Computed properties of Sr2Zn2HgAl (P-6m2)

Sr2Zn2HgAl was derived from Sr2Zn3Al (P-6m2; itself a constructed crystal) by replacing 33.3% of the Zn by Hg in an ordered pattern.

Structure relaxed by r2SCAN in the program VASP. Also run on that structure: the hybrid HSE06 (VASP). Relaxed separately: PBEsol (GPAW) and the machine-learned potential PET-MAD-S 1.6.

Computing times, on virtual CPUs of a shared Intel Xeon server
Method | k-points | One run
r2SCAN (VASP) | 10×10×5 | not given
r2SCAN (GPAW) | 10×10×5 | 2.5 min on 6 CPUs
PBEsol (GPAW) | 10×10×5 | 1.9 min on 2 CPUs
MS2 (VASP) | 10×10×5 | not given
HSE06 (VASP) | 8×8×4 | not given
PET-MAD-S 1.6 | n/a | under 1 s on 1 CPU
One run is the wall time to compute the 6-atom cell from scratch, at fixed geometry with those k-points, plus any analysis of its bands, orbitals and charges, which differs between methods. HSE06 (VASP) takes its exact exchange from every second k-point along each axis.

HSE06 tends to make a metal's bands too wide and its moments too large, so a GGA is often nearer to measurement. The density of states is a broadened average over interpolated bands, and can be 20% or more from the value at the Fermi level itself.

Property | r2SCAN | HSE06 | PBEsol | PET-MAD-S 1.6
Formation energy (eV/atom) | −0.335 | n/a | −0.290 | −0.321
Volume per atom (Å³) | 26.52 | n/a | 25.59 | 26.37
Bulk modulus (GPa) | n/a | n/a | n/a | 35
Density of states within 0.4 eV of E_F (states/eV per atom) | 0.58 | 0.50 | 0.62 | n/a

It has no band gap in r2SCAN. It has none in HSE06 either.

At 0 K, PET-MAD-S 1.6 finds it unstable, with imaginary vibration in a supercell of 48 atoms (down to 39i cm⁻¹).

{"space_group": "P-6m2 (No. 187)", "abc_angstrom": [4.645, 4.645, 8.513], "angles": [90, 90, 120], "sites": [["Al", "1f", 0.6667, 0.3333, 0.5], ["Hg", "1c", 0.3333, 0.6667, 0], ["Zn", "1d", 0.3333, 0.6667, 0.5], ["Zn", "1e", 0.6667, 0.3333, 0], ["Sr", "2g", 0, 0, 0.2507]]}